Relaxed structures: amorphous Si55P30Ti15 oxide

A learned potential made each cell by melting and quenching, and DFT then relaxed it at 0 K.

A cell of the glass, with its volume free (O69P10Si18Ti4), relaxed in r2SCAN+rVV10:
101
Lattice="11.3612 0 0 0 11.3612 0 0 0 11.3612" pbc="T T T"
O 7.988 11.209 0.162
O 0.931 1.254 0.327
O 5.409 2.17 0.274
O 7.008 4.256 0.338
O 11.185 7.154 0.251
O 6.574 8.989 0.271
O 9.673 9.399 0.287
Si 7.747 5.68 0.442
O 4.534 7.447 0.478
P 9.451 10.964 0.532
O 2.487 3.273 0.603
P 2.338 1.828 0.702
P 5.884 7.955 1.069
Si 6.08 3.256 1.215
O 2.114 6.94 1.15
Si 10.534 8.38 1.205
O 9.119 5.505 1.331
O 6.794 6.712 1.256
O 0.434 9.236 1.746
O 9.92 0.054 1.831
O 5.025 4.13 2.066
O 2.515 1.273 2.154
O 6.919 2.334 2.211
Ti 3.628 7.555 2.198
O 9.543 7.713 2.272
O 5.375 8.311 2.485
O 2.725 9.084 2.69
P 9.311 6.203 2.781
O 9.392 2.447 3.056
P 1.232 9.27 3.121
O 3.611 6.047 3.218
Si 4.073 4.499 3.301
Si 7.868 2.009 3.413
O 10.651 5.824 3.413
O 2.863 3.472 3.52
Si 2.176 2.014 3.586
O 8.121 6.013 3.603
O 0.843 7.894 3.704
O 7.803 0.417 3.814
O 0.604 2.27 3.857
O 0.984 10.476 3.899
Si 10.434 2.113 4.246
O 9.053 9.642 4.522
O 2.83 1.062 4.697
O 7.409 2.844 4.738
O 4.968 4.368 4.695
O 10.071 0.615 4.802
P 8.802 11.04 4.801
Ti 0.192 6.729 5.002
O 9.922 3.109 5.467
O 0.639 5.082 5.62
O 9.87 6.798 5.886
Si 2.438 0.247 6.037
Si 8.361 3.288 5.953
O 2.804 10.024 6.015
P 4.582 4.373 6.179
O 1.321 7.7 6.216
O 8.149 11.305 6.219
O 8.14 4.898 6.282
O 0.896 0.49 6.479
O 3.166 3.908 6.474
O 4.822 5.83 6.641
P 9.155 5.903 6.876
Si 2.383 8.715 6.871
O 5.422 3.408 7.016
Si 0.351 4.509 7.102
O 3.296 1.005 7.206
O 8.061 2.395 7.263
O 0.433 2.931 7.348
O 3.739 7.999 7.42
Si 8.434 0.829 7.572
Si 0.185 1.356 7.63
O 10.188 5.014 7.605
O 10.033 0.875 7.796
O 8.397 6.778 7.843
Ti 3.854 2.547 7.921
Si 4.517 6.719 7.999
O 1.273 5.332 8.12
O 1.762 9.403 8.251
O 5.928 6.991 8.701
O 7.641 0.186 8.807
O 0.858 1.071 9.076
O 3.635 5.897 9.074
Si 7.466 7.281 9.106
O 10.874 8.581 9.127
O 4.952 1.874 9.151
O 2.749 3.418 9.156
Si 2.333 4.957 9.26
O 7.636 8.854 9.264
P 0.863 9.02 9.431
Ti 7.058 10.38 10.14
O 1.749 7.902 10.2
O 7.967 6.336 10.337
Si 0.432 0.372 10.438
O 1.036 10.208 10.436
O 5.392 11.039 10.413
O 10.196 0.24 10.647
Si 4.788 1.159 10.574
O 1.486 5.476 10.617
O 3.247 0.946 11.132
P 1.303 6.842 11.275
